Relaxed crystal structures

Pd6Ag3Te (P21/m), relaxed in PBEsol:
{"group": "P2_1/m", "cell": {"a": 8.758, "b": 4.046, "c": 8.985, "beta": 93.3}, "sites": [["Pd", "2e", 0.0459, 0.25, 0.4015], ["Pd", "2e", 0.2538, 0.25, 0.0024], ["Pd", "2e", 0.3384, 0.25, 0.3125], ["Pd", "2e", 0.4536, 0.25, 0.5965], ["Pd", "2e", 0.6354, 0.25, 0.1886], ["Pd", "2e", 0.8627, 0.25, 0.7936], ["Ag", "2e", 0.1574, 0.25, 0.7008], ["Ag", "2e", 0.7516, 0.25, 0.4935], ["Ag", "2e", 0.9464, 0.25, 0.1001], ["Te", "2e", 0.5803, 0.25, 0.8652]]}
